Relaxed surfaces of SnPdLi2 (F-43m)

Miller indices refer to the conventional cell with roughly a = 6.2 Å. A slab's termination, or an adsorbate's site, needn't be the most stable one. Unless it was free, the lattice is the bulk crystal's, which may come from another functional.

A (210) slab (32 Li, 16 Pd and 16 Sn atoms), relaxed in r2SCAN:
64
Lattice="6.3349 0 0 0 14.1653 0 0 0 25.6123" pbc="T T F"
Li 1.281 2.838 7.005
Pd 4.822 2.187 7.489
Sn 0.079 0.163 7.733
Li 3.235 0.123 7.755
Li 0.085 7.327 7.805
Sn 3.184 7.032 7.984
Li 4.886 4.777 8.132
Li 1.439 12.078 8.441
Pd 1.619 5.041 8.723
Pd 4.994 12.244 8.754
Li 3.239 9.91 9.134
Sn 6.278 9.937 9.231
Sn 3.084 2.892 9.313
Li 0.006 2.82 9.437
Pd 1.594 0.678 9.942
Li 4.732 0.709 9.936
Pd 4.746 7.829 9.979
Li 1.528 7.82 10.089
Sn 6.234 5.644 10.617
Sn 3.14 12.715 10.583
Li 3.212 5.665 10.75
Li 0.036 12.781 10.776
Pd 1.592 10.591 11.342
Li 4.724 10.648 11.389
Pd 4.729 3.511 11.471
Li 1.547 3.592 11.492
Li 3.14 1.427 12.056
Sn 6.333 1.354 12.065
Sn 3.188 8.479 12.125
Li 6.309 8.545 12.125
Pd 1.497 6.384 12.81
Li 4.856 6.382 12.831
Li 1.689 13.45 12.782
Pd 4.664 13.448 12.802
Sn 3.165 4.312 13.547
Li 3.142 11.287 13.488
Sn 0.02 11.353 13.488
Li 6.308 4.239 13.556
Li 4.714 2.074 14.12
Pd 1.562 2.155 14.141
Li 1.557 9.184 14.224
Pd 4.759 9.241 14.27
Li 3.203 7.051 14.836
Li 0.045 0.001 14.862
Sn 3.066 0.023 14.995
Sn 6.308 7.117 15.029
Li 4.695 12.012 15.523
Pd 1.579 12.003 15.633
Li 1.565 4.957 15.676
Pd 4.761 4.988 15.67
Li 3.173 2.847 16.175
Sn 6.251 2.774 16.299
Sn 3.11 9.894 16.381
Li 0.071 9.921 16.479
Pd 4.787 0.625 16.889
Pd 1.826 7.587 16.858
Li 4.607 7.753 17.172
Li 1.719 0.89 17.481
Sn 0.016 12.8 17.628
Li 3.252 12.505 17.807
Li 0.067 5.543 17.857
Sn 3.246 5.503 17.88
Pd 1.655 3.479 18.123
Li 4.449 2.829 18.607
